Relaxed point defects in La2MgNiO6 (R-3)

Each is one defect in a periodic cell, named by the atoms that it adds and removes. Nearby atoms may have rearranged, and its site needn't be the most stable one. Unless it was free, the lattice is the bulk crystal's, which may come from another functional.

O in place of one Mg atom (La16Mg7Ni8O49, charge -3, atomic moments summing to 0.9 μB), loosely relaxed in r2SCAN:
80
Lattice="-5.4746 3.1607 8.7827 -5.4746 -3.1607 -8.7827 0 -6.3215 8.7827" pbc="T T T"
La -5.468 -3.159 -5.58
O -5.156 -4.666 -3.27
O -6.931 -2.679 -3.267
O -4.319 -2.136 -3.255
Ni -5.472 -3.165 -2.19
La -5.465 -6.425 -1.059
O -6.602 -4.227 -1.13
O -3.997 -3.611 -1.118
O -5.827 -1.663 -1.116
La -8.281 -1.524 -1.059
La -2.659 -1.535 -1.057
Mg -5.474 -0.002 -0.003
O -0.001 0.001 0
O -6.959 -5.834 1.121
O -4.32 -5.307 1.128
La -5.472 -3.168 1.104
O -7.889 -3.1 1.131
O -2.448 -3.126 1.143
O -4.21 -1.095 1.143
O -7.028 -0.545 1.13
O -5.214 -7.76 1.158
O -9.566 -1.08 1.179
O -1.63 -0.669 1.159
Ni -5.497 -6.297 2.208
Ni -8.166 -1.589 2.219
Ni -2.761 -1.613 2.221
O -6.651 -7.342 3.26
O -4.039 -6.821 3.273
O -5.834 -4.769 3.26
La -8.222 -4.737 3.302
La -2.744 -4.747 3.305
O -3.895 -2.663 3.309
O -9.36 -2.594 3.274
O -1.265 -2.084 3.266
O -6.656 -2.04 3.29
O -8.501 -0.063 3.281
O -3.032 -0.077 3.275
La -5.463 0.001 3.302
Mg -5.475 -3.162 4.39
Mg -8.212 1.579 4.389
Mg -2.738 1.579 4.389
La -5.486 -6.326 5.477
O -2.449 -6.262 5.497
O -7.916 -6.246 5.501
O -4.295 -4.285 5.49
O -9.684 -4.24 5.513
O -7.055 -3.661 5.471
O -1.591 -3.731 5.501
La -8.206 -1.577 5.472
O -5.115 -1.555 5.52
La -2.728 -1.588 5.476
O -6.91 0.496 5.505
O -4.298 1.018 5.519
Ni -8.188 -4.712 6.557
Ni -2.784 -4.736 6.559
Ni -5.453 -0.028 6.57
O -3.919 -5.779 7.65
O -9.318 -5.659 7.616
O -6.738 -5.23 7.635
O -1.382 -5.243 7.597
O -8.503 -3.201 7.637
O -3.061 -3.224 7.646
O -6.631 -1.018 7.649
O -5.737 1.436 7.618
La -5.478 -3.156 7.676
O -3.993 -0.49 7.658
Mg -8.212 -1.582 8.781
Mg -2.738 -1.582 8.78
La -8.292 -4.793 9.832
La -2.666 -4.803 9.834
La -5.485 0.104 9.833
O -5.12 -4.661 9.893
O -6.953 -2.715 9.897
O -4.349 -2.095 9.909
Ni -5.478 -3.16 10.969
O -6.631 -4.19 12.032
O -4.017 -3.645 12.044
O -5.795 -1.659 12.049
Mg -5.475 -0.002 13.171
La -5.482 -3.166 14.359

O in place of one Ni atom (La16Mg8Ni7O49, charge -2), loosely relaxed in r2SCAN:
80
Lattice="-5.4746 3.1607 8.7827 -5.4746 -3.1607 -8.7827 0 -6.3215 8.7827" pbc="T T T"
La -5.625 -3.274 -5.3
O -5.277 -4.96 -3.384
O -6.976 -2.579 -3.417
O -4.06 -1.887 -2.985
O -4.496 -3.178 -2.446
La -8.146 -1.566 -1.18
La -5.579 -6.291 -1.078
O -3.874 -3.452 -1.116
O -6.73 -4.283 -1.026
O -5.927 -1.465 -0.984
La -2.632 -1.357 -1.041
La -5.523 -3.03 0.823
O -4.011 -0.94 0.94
O -9.484 -0.965 0.979
O -5.212 -7.782 1.089
O -4.331 -5.238 1.116
O -2.434 -3.097 1.084
O -7.906 -3.039 1.119
O -6.989 -5.825 1.215
O -1.381 -0.668 1.29
O -6.909 -0.543 1.429
Ni -5.493 -6.316 2.212
Ni -8.255 -1.574 2.225
Ni -2.775 -1.593 2.163
O -9.573 -2.605 3.042
O -4.166 -2.512 2.998
La -8.164 -4.698 3.245
La -2.866 -4.664 3.237
O -3.065 -0.056 3.186
O -6.642 -7.337 3.252
O -4.021 -6.843 3.28
O -5.764 -4.862 3.345
O -1.533 -2.227 3.391
O -8.675 -0.107 3.372
La -5.465 -0.119 3.399
O -6.986 -2.206 3.452
Mg -5.462 -3.159 4.39
Mg -8.144 1.572 4.379
O -9.492 -4.25 5.288
O -4.049 -4.182 5.381
La -5.547 -6.311 5.535
O -2.387 -6.255 5.51
La -8.326 -1.739 5.454
O -5.092 -1.53 5.525
O -6.926 0.402 5.494
O -4.347 1.016 5.501
O -7.916 -6.273 5.579
O -6.891 -3.827 5.662
O -1.427 -3.837 5.696
La -2.507 -1.513 5.655
Ni -2.754 -4.755 6.58
Ni -8.245 -4.728 6.585
Ni -5.465 -0.032 6.577
O -9.561 -5.661 7.494
O -4.103 -5.668 7.498
O -8.624 -3.151 7.562
O -3.055 -3.271 7.689
La -5.459 -3.195 7.694
O -6.578 -1.065 7.668
O -4.01 -0.49 7.663
O -5.753 1.511 7.655
O -1.469 -5.366 7.812
O -6.969 -5.201 7.856
Mg -10.913 -6.294 8.801
Mg -5.523 -6.236 8.838
Mg -8.166 -1.61 8.77
Mg -2.782 -1.599 8.83
La -5.458 0.075 9.785
La -8.275 -4.805 9.942
La -2.712 -4.78 9.929
O -5.101 -4.618 9.875
O -6.967 -2.735 9.889
O -4.354 -2.092 9.951
Ni -5.502 -3.179 10.969
O -6.623 -4.281 11.99
O -4.03 -3.618 12.055
O -5.913 -1.737 12.056
Mg -2.792 -4.732 13.146
Mg -5.526 -0.142 13.084
La -5.448 -3.132 14.224

O in place of one Ni atom (La16Mg8Ni7O49, charge -4), loosely relaxed in r2SCAN:
80
Lattice="-5.4746 3.1607 8.7827 -5.4746 -3.1607 -8.7827 0 -6.3215 8.7827" pbc="T T T"
La -5.548 -3.222 -5.103
O -5.178 -4.837 -3.418
O -7.097 -2.567 -3.358
O -4.221 -1.972 -3.35
O -3.261 -3.7 -1.365
La -2.894 -1.443 -1.302
La -8.029 -1.607 -1.228
La -5.568 -6.156 -1.083
O -6.933 -4.246 -1.108
O -4.663 -3.874 -1.056
O -5.791 -1.43 -1.032
La -5.532 -3.007 0.927
O -9.443 -0.951 0.897
O -3.941 -0.934 0.885
O -5.242 -7.736 1.002
O -7.912 -3.058 1.1
O -6.991 -5.778 1.198
O -4.322 -5.229 1.173
O -2.413 -3.128 1.18
O -1.305 -0.668 1.386
O -6.862 -0.586 1.365
Ni -5.482 -6.299 2.183
Ni -8.237 -1.574 2.17
Ni -2.752 -1.569 2.178
O -9.573 -2.576 3.014
O -4.191 -2.46 2.996
O -6.653 -7.344 3.229
O -3.978 -6.817 3.151
La -8.167 -4.688 3.248
La -2.857 -4.641 3.242
O -3.112 -0.016 3.165
O -5.75 -4.857 3.345
O -8.584 -0.097 3.265
O -6.962 -2.225 3.391
La -5.499 -0.092 3.399
O -1.575 -2.198 3.475
Mg -5.475 -3.152 4.397
O -9.495 -4.221 5.287
O -2.411 -6.189 5.449
O -3.999 -4.077 5.353
La -8.328 -1.69 5.415
La -5.486 -6.416 5.46
O -7.901 -6.254 5.539
O -5.129 -1.505 5.513
O -6.959 0.425 5.482
O -4.413 1.062 5.468
O -6.903 -3.787 5.669
O -1.385 -3.795 5.745
La -2.621 -1.525 5.651
Ni -8.247 -4.733 6.579
Ni -2.76 -4.722 6.576
Ni -5.487 -0.002 6.586
O -4.158 -5.623 7.41
O -9.571 -5.695 7.461
O -8.604 -3.211 7.613
O -4.01 -0.417 7.633
O -5.881 1.517 7.634
O -3.089 -3.282 7.718
La -5.486 -3.234 7.7
O -1.542 -5.417 7.805
O -6.427 -1.103 7.759
O -6.983 -5.243 7.854
Mg -0.014 -6.313 8.765
Mg -5.488 -6.217 8.831
Mg -8.122 -1.645 8.834
Mg -2.849 -1.599 8.842
La -5.479 0.15 9.757
La -8.321 -4.833 9.891
La -2.635 -4.825 9.928
O -5.061 -4.617 9.893
O -6.959 -2.788 9.897
O -4.38 -2.053 9.969
Ni -5.496 -3.164 10.979
O -6.608 -4.264 12.002
O -4.032 -3.566 12.066
O -5.921 -1.706 12.069
Mg -8.186 -4.724 13.107
Mg -2.823 -4.709 13.128
Mg -5.524 -0.079 13.105
La -5.475 -3.104 14.247

O in place of one Ni atom (La16Mg8Ni7O49, charge -1, atomic moments summing to 0.9 μB), loosely relaxed in r2SCAN:
80
Lattice="-5.4746 3.1607 8.7827 -5.4746 -3.1607 -8.7827 0 -6.3215 8.7827" pbc="T T T"
La -5.595 -3.277 -5.343
O -5.289 -4.957 -3.366
O -6.963 -2.59 -3.374
O -4.071 -1.901 -2.981
O -4.496 -3.182 -2.434
La -8.177 -1.545 -1.153
La -5.555 -6.338 -1.089
O -6.716 -4.292 -1.078
O -3.888 -3.437 -1.11
O -5.943 -1.485 -0.999
La -2.63 -1.357 -1.034
La -5.516 -3.027 0.858
O -9.494 -0.965 0.989
O -4.015 -0.921 0.971
O -5.201 -7.791 1.102
O -4.326 -5.249 1.124
O -7.913 -3.056 1.123
O -2.448 -3.089 1.084
O -6.959 -5.805 1.168
O -1.382 -0.665 1.297
O -6.909 -0.565 1.401
Ni -5.491 -6.314 2.207
Ni -8.254 -1.574 2.224
Ni -2.765 -1.592 2.178
O -4.147 -2.51 3.02
O -9.581 -2.581 3.065
O -6.665 -7.342 3.232
La -8.179 -4.697 3.243
La -2.851 -4.68 3.238
O -3.027 -0.071 3.243
O -4.046 -6.848 3.3
O -5.774 -4.856 3.332
O -6.98 -2.201 3.445
O -1.513 -2.235 3.387
O -8.657 -0.101 3.357
La -5.46 -0.102 3.385
Mg -5.466 -3.16 4.385
Mg -8.147 1.574 4.383
O -9.488 -4.239 5.287
O -4.038 -4.167 5.373
La -5.538 -6.294 5.53
O -2.393 -6.257 5.513
La -8.29 -1.728 5.464
O -5.108 -1.528 5.519
O -6.919 0.414 5.49
O -4.338 1.019 5.508
O -7.915 -6.268 5.581
La -2.567 -1.572 5.614
O -1.429 -3.85 5.691
O -6.883 -3.828 5.665
Ni -2.758 -4.758 6.581
Ni -8.244 -4.723 6.585
Ni -5.465 -0.026 6.575
O -4.109 -5.668 7.49
O -9.574 -5.643 7.494
O -8.613 -3.145 7.559
O -3.064 -3.266 7.679
La -5.471 -3.196 7.706
O -6.59 -1.054 7.659
O -4.011 -0.493 7.655
O -5.747 1.511 7.659
O -1.477 -5.362 7.82
O -6.977 -5.203 7.86
Mg -10.919 -6.294 8.802
Mg -5.523 -6.241 8.822
Mg -8.172 -1.604 8.768
Mg -2.788 -1.596 8.808
La -5.468 0.058 9.79
La -8.258 -4.793 9.939
La -2.723 -4.772 9.93
O -5.111 -4.624 9.876
O -6.957 -2.717 9.884
O -4.342 -2.099 9.953
Ni -5.502 -3.18 10.967
O -6.634 -4.272 11.984
O -4.035 -3.632 12.054
O -5.901 -1.736 12.053
Mg -5.525 -0.149 13.092
Mg -2.787 -4.715 13.165
La -5.452 -3.135 14.219

O in place of one Ni atom (La16Mg8Ni7O49, charge -3, atomic moments summing to 0.9 μB), loosely relaxed in r2SCAN:
80
Lattice="-5.4746 3.1607 8.7827 -5.4746 -3.1607 -8.7827 0 -6.3215 8.7827" pbc="T T T"
La -5.527 -3.215 -5.093
O -5.125 -4.832 -3.391
O -7.079 -2.555 -3.354
O -4.211 -1.956 -3.334
O -3.511 -3.666 -1.376
La -2.852 -1.404 -1.279
O -6.925 -4.262 -1.183
La -8.007 -1.632 -1.223
La -5.597 -6.294 -1.101
O -5.741 -1.513 -0.969
O -4.773 -4.013 -0.949
O -9.435 -0.956 0.898
O -3.942 -0.914 0.923
O -5.225 -7.734 1.003
La -5.543 -2.964 1.048
O -7.904 -3.061 1.091
O -2.426 -3.104 1.143
O -6.98 -5.783 1.171
O -4.306 -5.203 1.178
O -1.313 -0.654 1.376
O -6.856 -0.583 1.368
Ni -5.48 -6.287 2.172
Ni -8.232 -1.571 2.167
Ni -2.737 -1.559 2.182
O -9.557 -2.578 3.014
O -4.158 -2.451 3.036
O -6.642 -7.328 3.221
O -3.984 -6.805 3.155
La -8.18 -4.702 3.24
La -2.828 -4.644 3.244
O -3.089 -0.024 3.192
O -5.761 -4.84 3.324
O -8.569 -0.101 3.271
O -6.938 -2.227 3.371
La -5.493 -0.061 3.398
O -1.542 -2.199 3.458
Mg -5.471 -3.158 4.406
O -9.493 -4.227 5.29
O -4.004 -4.097 5.349
La -5.476 -6.401 5.447
La -8.288 -1.699 5.409
O -7.904 -6.259 5.547
O -2.395 -6.187 5.454
O -5.155 -1.5 5.512
O -6.969 0.445 5.491
O -4.4 1.044 5.482
La -2.648 -1.528 5.6
O -6.902 -3.791 5.668
O -1.396 -3.795 5.716
Ni -8.243 -4.737 6.576
Ni -2.761 -4.72 6.567
Ni -5.51 0.005 6.582
O -4.14 -5.635 7.418
O -9.581 -5.677 7.462
O -8.609 -3.203 7.611
O -5.877 1.526 7.632
O -3.093 -3.274 7.701
La -5.495 -3.215 7.701
O -6.55 -1.07 7.696
O -4.051 -0.438 7.656
O -1.525 -5.396 7.805
O -6.972 -5.264 7.841
Mg 0 -6.32 8.777
Mg -5.484 -6.227 8.822
Mg -8.137 -1.633 8.818
Mg -2.828 -1.596 8.824
La -5.478 0.147 9.764
La -8.302 -4.832 9.891
La -2.649 -4.818 9.944
O -5.074 -4.617 9.884
O -6.95 -2.763 9.883
O -4.371 -2.059 9.953
Ni -5.492 -3.158 10.967
O -6.614 -4.248 11.994
O -4.032 -3.587 12.055
O -5.894 -1.696 12.058
Mg -8.187 -4.712 13.107
Mg -2.811 -4.705 13.133
Mg -5.503 -0.064 13.109
La -5.459 -3.116 14.23

O in place of one Ni atom (La16Mg8Ni7O49, charge +1, atomic moments summing to 0.9 μB), loosely relaxed in r2SCAN:
80
Lattice="-5.4746 3.1607 8.7827 -5.4746 -3.1607 -8.7827 0 -6.3215 8.7827" pbc="T T T"
La -5.474 -3.098 -5.513
O -7.035 -2.671 -3.293
O -4.266 -2.047 -3.263
O -5.158 -4.6 -3.235
O -5.403 -3.543 -2.411
O -6.65 -4.333 -1.094
O -3.939 -3.653 -1.069
La -8.257 -1.592 -1.137
La -2.731 -1.564 -1.121
La -5.458 -6.414 -1.039
O -5.877 -1.571 -0.993
La -5.48 -3.176 0.998
O -5.22 -7.851 1.134
O -6.938 -5.813 1.139
O -4.308 -5.351 1.114
O -7.957 -3.118 1.137
O -2.46 -3.104 1.144
O -9.657 -1.063 1.13
O -4.171 -1.069 1.118
O -7.031 -0.626 1.089
O -1.554 -0.596 1.127
Ni -5.48 -6.322 2.194
Ni -8.214 -1.593 2.188
Ni -2.731 -1.574 2.196
O -4.032 -6.852 3.245
O -8.464 -0.053 3.235
O -3.019 -0.046 3.23
O -6.651 -7.307 3.269
O -5.739 -4.816 3.253
La -8.195 -4.716 3.29
La -2.777 -4.742 3.296
O -3.9 -2.551 3.274
O -9.38 -2.531 3.316
O -6.769 -2.102 3.259
O -1.261 -2.052 3.286
La -5.457 -0.011 3.285
Mg -5.465 -3.175 4.361
O -7.962 -6.259 5.535
La -5.508 -6.32 5.501
O -2.437 -6.218 5.476
O -9.671 -4.194 5.513
O -4.178 -4.211 5.514
O -7.028 -3.766 5.503
La -8.082 -1.589 5.48
La -2.796 -1.601 5.489
O -5.264 -1.521 5.506
O -6.925 0.527 5.528
O -4.32 0.979 5.487
O -1.549 -3.703 5.553
Ni -8.218 -4.726 6.581
Ni -2.74 -4.741 6.582
Ni -5.476 -0.002 6.579
O -3.923 -5.756 7.608
O -8.478 -3.205 7.622
O -4.02 -0.546 7.618
O -5.719 1.505 7.645
O -9.4 -5.699 7.657
O -1.309 -5.293 7.655
O -6.784 -5.22 7.673
O -3.047 -3.272 7.69
La -5.474 -3.157 7.701
O -6.634 -0.989 7.663
Mg -5.448 -6.252 8.803
Mg -8.18 -1.615 8.808
Mg -2.788 -1.612 8.803
Mg -5.476 3.142 8.776
La -8.216 -4.757 9.862
La -2.733 -4.759 9.864
O -5.173 -4.663 9.92
O -6.932 -2.685 9.909
O -4.341 -2.138 9.914
La -5.488 0.017 9.867
Ni -5.48 -3.157 10.975
O -6.619 -4.179 12.035
O -4.026 -3.63 12.042
O -5.795 -1.654 12.034
Mg -8.175 -4.722 13.143
Mg -2.773 -4.71 13.135
Mg -5.499 -0.05 13.134
La -5.471 -3.16 14.244

La in place of one O atom (La17Mg8Ni8O47, charge +5, atomic moments summing to 1.9 μB), loosely relaxed in r2SCAN:
80
Lattice="-5.4746 3.1607 8.7827 -5.4746 -3.1607 -8.7827 0 -6.3215 8.7827" pbc="T T T"
La -5.03 -3.63 -5.373
O -6.857 -2.502 -3.512
O -4.307 -2.179 -3.401
O -5.229 -4.72 -3.227
Ni -5.481 -3.116 -2.283
O -6.696 -4.064 -1.196
O -4.039 -3.651 -1.228
O -5.715 -1.621 -1.211
La -5.455 -6.246 -1.141
La -2.762 -1.575 -1.137
La -8.274 -1.564 -0.971
Mg -8.185 -4.739 -0.004
Mg -2.704 -4.657 0.021
Mg -5.552 -0.029 -0.032
Mg -5.512 -9.44 0.102
O -4.335 -5.115 0.92
La -5.471 -2.98 0.998
O -2.408 -2.891 1.011
O -7.006 -0.759 1.045
O -4.1 -0.87 1.089
O -8.003 -3.176 1.188
O -9.616 -1.085 1.151
O -6.936 -5.956 1.254
O -5.161 -7.848 1.398
O -1.504 -0.258 1.48
Ni -5.189 -6.126 2.104
Ni -8.134 -1.629 2.183
Ni -2.732 -1.511 2.223
La -6.971 -7.889 2.882
O -3.82 -6.685 3.146
O -3.961 -2.613 3.105
O -6.714 -2.204 3.19
O -8.196 -0.041 3.205
La -2.577 -4.629 3.326
O -1.322 -2.218 3.278
La -5.535 -0.01 3.337
O -5.854 -5.111 3.44
La -8.293 -4.63 3.35
O -9.34 -2.467 3.373
O -3.1 -0.105 3.464
Mg -5.461 -3.185 4.338
Mg -10.923 -3.221 4.434
Mg -3.118 1.559 4.799
O -4.124 -4.111 5.444
O -7.968 -6.248 5.499
O -2.543 -6.222 5.531
O -7.02 -3.787 5.52
O -1.515 -3.805 5.515
La -2.743 -1.598 5.481
O -5.298 -1.478 5.522
La -5.426 -6.255 5.622
O -9.664 -4.168 5.614
La -8.132 -1.61 5.594
O -7.052 0.541 5.671
O -4.58 1.069 5.659
Ni -2.751 -4.695 6.523
Ni -8.224 -4.746 6.615
Ni -5.574 0.017 6.674
O -4.071 -5.633 7.525
O -2.99 -3.148 7.539
O -6.794 -5.292 7.639
La -5.557 -3.105 7.578
O -9.409 -5.682 7.735
O -1.36 -5.262 7.683
O -8.408 -3.216 7.701
O -6.667 -1.024 7.709
O -4.057 -0.504 7.657
O -5.828 1.504 7.818
La -3.184 -4.659 9.383
O -4.332 -2.338 9.743
La -5.449 -0.092 9.815
La -8.097 -4.749 9.858
O -5.494 -4.716 9.932
O -6.925 -2.544 10.081
Ni -5.427 -3.18 10.996
O -3.721 -3.819 11.869
O -5.46 -1.653 12.042
O -6.487 -4.065 12.233
Mg -8.164 -4.686 13.161
La -5.591 -3.063 14.413

La in place of one O atom (La17Mg8Ni8O47, charge +4, atomic moments summing to 0.9 μB), loosely relaxed in r2SCAN:
80
Lattice="-5.4746 3.1607 8.7827 -5.4746 -3.1607 -8.7827 0 -6.3215 8.7827" pbc="T T T"
Mg -5.49 -3.137 -8.709
La -5.218 -3.66 -5.511
O -4.586 -2.049 -3.662
O -7.039 -2.612 -3.399
O -5.262 -4.7 -3.267
Ni -5.536 -3.082 -2.335
O -4.017 -3.598 -1.315
La -5.543 -6.236 -1.219
O -6.658 -4.026 -1.17
O -5.715 -1.57 -1.24
La -8.263 -1.593 -1.065
La -2.72 -1.569 -1.063
Mg -8.152 -4.762 -0.001
Mg -2.742 -4.668 -0.014
Mg -5.511 -0.009 0.031
La -5.523 -2.991 0.982
O -2.354 -2.915 1.02
O -6.742 -5.873 1.05
O -8.052 -3.163 1.142
O -9.587 -1.056 1.102
O -4.096 -0.925 1.071
O -6.977 -0.759 1.098
O -4.139 -4.766 1.273
O -1.5 -0.431 1.373
O -5.327 -7.972 1.504
Ni -5.033 -6.186 1.83
Ni -8.177 -1.635 2.172
Ni -2.742 -1.528 2.212
O -3.659 -6.751 2.899
La -2.633 -4.622 3.242
O -4.012 -2.539 3.179
O -6.81 -2.297 3.219
O -8.263 -0.102 3.246
La -6.623 -7.372 3.323
O -9.458 -2.471 3.28
O -1.399 -2.247 3.32
La -5.576 -0.091 3.329
La -8.333 -4.551 3.362
O -3.094 -0.047 3.353
O -5.839 -5.234 3.46
Mg -2.767 -7.848 4.341
Mg -5.493 -3.229 4.348
Mg -3.197 1.458 4.658
La -2.812 -1.636 5.447
O -7.902 -6.304 5.487
O -2.634 -6.229 5.541
O -9.63 -4.189 5.548
O -4.112 -4.035 5.523
O -5.35 -1.456 5.472
O -7.003 -3.775 5.592
O -1.497 -3.823 5.551
La -8.164 -1.607 5.576
O -7.118 0.566 5.676
O -4.604 1.086 5.669
La -5.361 -6.103 5.816
Ni -8.226 -4.757 6.622
Ni -2.734 -4.691 6.58
Ni -5.608 0.001 6.652
O -2.916 -3.175 7.608
O -4.084 -0.572 7.614
O -9.417 -5.733 7.685
O -3.996 -5.573 7.674
O -6.789 -5.266 7.701
O -1.331 -5.299 7.673
O -8.542 -3.251 7.748
La -5.466 -3.092 7.698
O -6.688 -1.062 7.679
O -5.815 1.457 7.827
La -2.956 -4.789 9.64
O -4.274 -2.297 9.803
La -5.433 -0.092 9.792
La -8.075 -4.816 9.86
O -5.365 -4.73 9.975
O -6.856 -2.599 10.013
Ni -5.388 -3.19 11.005
O -3.627 -3.715 11.887
O -5.512 -1.661 12.048
O -6.453 -4.122 12.231
Mg -5.489 -0.064 13.205
La -5.633 -3.077 14.365

La in place of one Mg atom (La17Mg7Ni8O48, charge +1), loosely relaxed in r2SCAN:
80
Lattice="-5.4746 3.1607 8.7827 -5.4746 -3.1607 -8.7827 0 -6.3215 8.7827" pbc="T T T"
La -5.47 -3.157 -5.376
O -5.266 -4.675 -3.265
O -6.884 -2.583 -3.269
O -4.262 -2.228 -3.258
Ni -5.474 -3.163 -2.202
La -5.429 -6.154 -1.108
O -6.706 -4.065 -1.144
O -4.084 -3.774 -1.133
La -8.088 -1.7 -1.107
O -5.644 -1.649 -1.138
La -2.904 -1.626 -1.102
Mg -5.475 -0.002 -0.003
La -0.001 0 -0.001
O -6.856 -5.813 1.05
O -2.489 -3.041 1.058
O -7.076 -0.635 1.057
O -5.017 -7.688 1.204
O -4.248 -5.257 1.219
O -7.9 -3.171 1.209
La -5.478 -3.168 1.168
O -9.623 -1.287 1.212
O -4.273 -1.06 1.213
O -1.779 -0.515 1.204
Ni -5.449 -6.272 2.225
Ni -8.18 -1.631 2.226
Ni -2.796 -1.587 2.226
O -6.672 -7.346 3.189
O -1.258 -2.101 3.2
O -8.497 -0.043 3.203
O -5.824 -4.787 3.276
La -8.211 -4.739 3.325
La -2.739 -4.742 3.322
O -3.897 -2.651 3.277
O -6.703 -2.052 3.271
La -5.473 0 3.321
O -4.065 -6.78 3.37
O -9.313 -2.583 3.363
O -3.052 -0.127 3.364
Mg -5.475 -3.163 4.389
Mg -8.212 1.579 4.389
Mg -2.738 1.579 4.389
O -7.898 -6.197 5.415
O -1.637 -3.742 5.414
O -6.884 0.456 5.409
La -5.477 -6.326 5.458
O -4.247 -4.274 5.507
O -7.052 -3.675 5.501
La -8.209 -1.583 5.455
La -2.739 -1.584 5.454
O -5.126 -1.538 5.501
O -2.452 -6.282 5.576
O -9.692 -4.223 5.578
O -4.278 1.022 5.591
Ni -8.153 -4.738 6.552
Ni -2.771 -4.694 6.552
Ni -5.501 -0.053 6.553
O -9.171 -5.808 7.574
O -6.677 -5.265 7.565
O -1.327 -5.036 7.566
La -5.473 -3.157 7.61
O -3.05 -3.153 7.568
O -6.702 -1.068 7.558
O -5.933 1.362 7.575
O -3.873 -5.689 7.722
O -8.46 -3.283 7.719
O -4.093 -0.513 7.727
Mg -8.212 -1.582 8.78
Mg -2.737 -1.582 8.78
La -8.048 -4.698 9.879
O -5.306 -4.676 9.916
La -2.861 -4.625 9.884
O -6.866 -2.551 9.911
O -4.242 -2.26 9.923
La -5.52 -0.172 9.885
Ni -5.475 -3.163 10.98
O -6.689 -4.096 12.035
O -4.065 -3.742 12.046
O -5.683 -1.649 12.042
Mg -5.475 -0.001 13.172
La -5.479 -3.168 14.152

La in place of one Ni atom (La17Mg8Ni7O48, charge -1), loosely relaxed in r2SCAN:
80
Lattice="-5.4746 3.1607 8.7827 -5.4746 -3.1607 -8.7827 0 -6.3215 8.7827" pbc="T T T"
Mg -5.477 -3.159 -8.725
La -5.478 -3.157 -5.379
O -4.975 -4.754 -3.476
O -7.113 -2.796 -3.47
O -4.336 -1.92 -3.462
La -5.474 -3.159 -1.886
O -6.888 -4.718 -1.254
O -3.419 -3.6 -1.259
O -6.121 -1.161 -1.256
La -5.485 -6.523 -1.117
La -8.382 -1.461 -1.126
La -2.555 -1.486 -1.129
O -4.153 -1.198 0.943
O -4.439 -5.276 0.951
O -7.837 -3.002 0.954
O -5.324 -7.81 1.118
O -9.571 -0.958 1.112
O -1.515 -0.706 1.127
O -7.045 -5.788 1.303
O -2.419 -3.204 1.305
O -6.955 -0.498 1.314
La -5.481 -3.157 1.37
Ni -5.486 -6.293 2.174
Ni -8.187 -1.585 2.176
Ni -2.759 -1.6 2.175
O -9.407 -2.706 3.046
O -3.906 -6.776 3.057
O -3.13 0.011 3.053
O -4.008 -2.496 3.249
La -8.192 -4.759 3.339
O -5.645 -4.768 3.255
La -2.728 -4.705 3.339
O -6.797 -2.22 3.264
La -5.504 -0.005 3.348
O -6.576 -7.263 3.35
O -1.382 -2.063 3.36
O -8.481 -0.155 3.354
Mg -2.735 -7.859 4.356
Mg -10.919 -3.18 4.356
Mg -2.774 1.563 4.355
Mg -5.476 -3.161 4.463
O -2.42 -6.201 5.449
O -9.62 -4.269 5.438
O -4.366 0.999 5.448
La -5.506 -6.246 5.492
O -4.121 -4.145 5.515
O -6.988 -3.838 5.541
La -8.134 -1.605 5.499
La -2.795 -1.644 5.5
O -5.297 -1.505 5.529
O -7.985 -6.284 5.588
O -1.508 -3.771 5.596
O -6.927 0.57 5.584
Ni -2.761 -4.776 6.607
Ni -8.233 -4.704 6.608
Ni -5.434 -0.001 6.608
O -3.974 -5.807 7.554
O -8.525 -3.144 7.565
O -3.935 -0.523 7.564
O -9.492 -5.608 7.657
O -1.362 -5.399 7.681
La -5.482 -3.161 7.749
O -5.597 1.534 7.669
O -6.894 -5.061 7.84
O -3.138 -3.427 7.823
O -6.413 -0.996 7.828
Mg -5.504 -6.256 8.824
Mg -8.144 -1.587 8.824
Mg -2.786 -1.638 8.824
La -8.254 -4.755 9.899
La -2.713 -4.774 9.896
O -5.137 -4.663 9.935
O -6.949 -2.7 9.939
O -4.343 -2.113 9.943
La -5.47 0.038 9.889
Ni -5.477 -3.16 10.989
O -6.616 -4.185 12.052
O -4.023 -3.634 12.058
O -5.793 -1.664 12.06
La -5.469 -3.158 14.218
